Relaxed surfaces of Pd5Rh4 (I4/mmm)

Miller indices refer to the conventional cell with roughly a = 8.2 Å, c = 3.8 Å. A slab's termination, or an adsorbate's site, needn't be the most stable one. Unless it was free, the lattice is the bulk crystal's, which may come from another functional.

A (301) slab (25 Pd and 20 Rh atoms), relaxed in r2SCAN:
45
Lattice="8.1824 0 0 4.0827 7.091 0 0 0 23.2901" pbc="T T F"
Pd 5.435 3.142 7.083
Pd 1.351 0.781 7.167
Pd 6.787 0.805 7.163
Pd 4.084 5.48 7.163
Pd 9.496 5.49 7.158
Rh 4.042 0.801 7.296
Rh 2.711 3.103 7.296
Rh 8.198 3.166 7.289
Rh 6.834 5.525 7.289
Rh 5.438 1.584 9.375
Rh 8.169 1.555 9.416
Rh 4.086 3.922 9.375
Pd 6.76 3.908 9.412
Rh 5.424 6.304 9.416
Pd 10.904 6.304 9.417
Pd 2.675 1.547 9.474
Pd 9.533 3.93 9.482
Pd 8.163 6.301 9.482
Pd 0 0 11.645
Rh 5.47 0.006 11.626
Pd 6.833 2.334 11.645
Pd 4.096 2.368 11.592
Rh 2.735 4.738 11.626
Pd 5.432 4.757 11.645
Rh 9.531 2.353 11.664
Pd 8.169 4.723 11.698
Rh 6.795 7.085 11.664
Pd 4.102 0.79 13.808
Pd 2.732 3.161 13.808
Pd 9.59 5.544 13.817
Pd 1.361 0.787 13.873
Rh 6.841 0.787 13.874
Pd 5.505 3.183 13.879
Rh 8.179 3.169 13.915
Rh 4.096 5.536 13.874
Rh 6.827 5.507 13.915
Rh 5.431 1.566 16.001
Rh 4.067 3.925 16.001
Rh 9.554 3.988 15.994
Rh 8.223 6.29 15.994
Pd 2.769 1.601 16.132
Pd 8.181 1.611 16.127
Pd 5.478 6.286 16.127
Pd 10.914 6.31 16.123
Pd 6.83 3.949 16.208

A (110) slab (15 Pd and 12 Rh atoms), relaxed in r2SCAN:
27
Lattice="3.8532 0 0 1.9266 5.7918 0 0 0 29.762" pbc="T T F"
Pd 1.927 1.906 7.16
Pd 3.853 3.886 7.16
Rh 0 0 7.317
Pd 1.927 0 9.111
Rh 3.853 1.938 9.064
Rh 1.927 3.854 9.064
Rh 0 0 11.004
Pd 1.926 1.917 11
Pd 3.854 3.875 11
Rh 1.927 0 12.959
Pd 3.853 1.915 12.966
Pd 1.927 3.877 12.966
Pd 0 0 14.881
Rh 1.927 1.919 14.881
Rh 3.853 3.873 14.881
Rh 1.927 0 16.803
Pd 3.853 1.915 16.796
Pd 1.927 3.877 16.796
Rh 0 0 18.758
Pd 1.926 1.917 18.762
Pd 3.854 3.875 18.762
Pd 1.927 0 20.651
Rh 3.853 1.938 20.698
Rh 1.927 3.854 20.698
Rh 0 0 22.445
Pd 1.927 1.906 22.602
Pd 3.853 3.886 22.602

A (100) slab (15 Pd and 12 Rh atoms), relaxed in r2SCAN with the first 9 atoms held:
27
Lattice="3.8532 0 0 0 8.1908 0 0 0 25.2691" pbc="T T F"
Pd 1.927 1.389 11.265
Pd 1.927 4.095 11.265
Pd 1.927 6.802 11.265
Rh 0 2.738 12.622
Rh 0 5.452 12.622
Pd 0 0 12.655
Rh 1.927 1.357 14.004
Pd 1.927 4.095 13.972
Rh 1.927 6.834 14.004
Pd 0 0 7.191
Pd 0 2.708 7.238
Pd 0 5.483 7.238
Rh 1.927 1.334 8.531
Pd 1.927 4.095 8.524
Rh 1.927 6.856 8.531
Pd 0 0 9.891
Rh 0 2.736 9.89
Rh 0 5.455 9.89
Pd 0 2.704 15.329
Pd 0 5.487 15.329
Pd 0 0 15.366
Rh 1.927 1.351 16.81
Pd 1.927 4.095 16.823
Rh 1.927 6.84 16.81
Rh 0 2.725 17.939
Rh 0 5.466 17.939
Pd 0 0 18.063

A (411) slab (30 Pd and 24 Rh atoms), relaxed in r2SCAN:
54
Lattice="8.1824 0 0 1.3778 8.9464 0 0 0 24.3353" pbc="T T F"
Pd 2.696 4.894 7.239
Pd 5.451 4.987 7.261
Rh 8.192 4.804 7.358
Pd 1.397 2.589 7.683
Rh 4.136 2.689 7.882
Rh 6.819 2.729 7.881
Pd 5.427 0.428 8.284
Pd 8.189 0.416 8.314
Rh 2.783 0.424 8.435
Pd 2.743 7.091 8.837
Pd 8.168 7.058 8.818
Rh 5.428 7.118 8.937
Rh 1.357 4.772 9.509
Rh 4.084 4.828 9.539
Pd 6.776 4.838 9.587
Pd 2.688 2.503 10.124
Rh 8.192 2.471 10.088
Pd 5.458 2.522 10.192
Rh 1.35 0.176 10.707
Pd 6.822 0.169 10.684
Pd 4.093 0.208 10.751
Rh 1.378 6.863 11.245
Pd 4.09 6.894 11.288
Rh 6.824 6.872 11.286
Pd 8.193 4.561 11.817
Pd 2.747 4.618 11.858
Rh 5.439 4.616 11.89
Rh 6.843 2.252 12.445
Pd 1.352 2.25 12.477
Pd 4.089 2.306 12.518
Pd 1.388 8.92 13.048
Rh 6.836 8.942 13.049
Rh 2.721 0.005 13.09
Rh 2.75 6.692 13.629
Pd 8.189 6.659 13.584
Pd 5.46 6.699 13.651
Pd 6.824 4.346 14.143
Pd 1.411 4.365 14.211
Rh 4.09 4.397 14.247
Pd 5.506 2.029 14.748
Rh 8.198 2.04 14.796
Rh 2.742 2.096 14.826
Rh 8.232 8.696 15.398
Pd 2.734 8.723 15.498
Pd 5.492 8.756 15.517
Rh 1.317 6.444 15.9
Pd 4.093 6.452 16.022
Pd 6.855 6.44 16.051
Rh 5.462 4.139 16.454
Rh 8.146 4.179 16.453
Pd 2.703 4.279 16.652
Rh 4.09 2.064 16.978
Pd 6.831 1.881 17.074
Pd 1.403 1.973 17.096
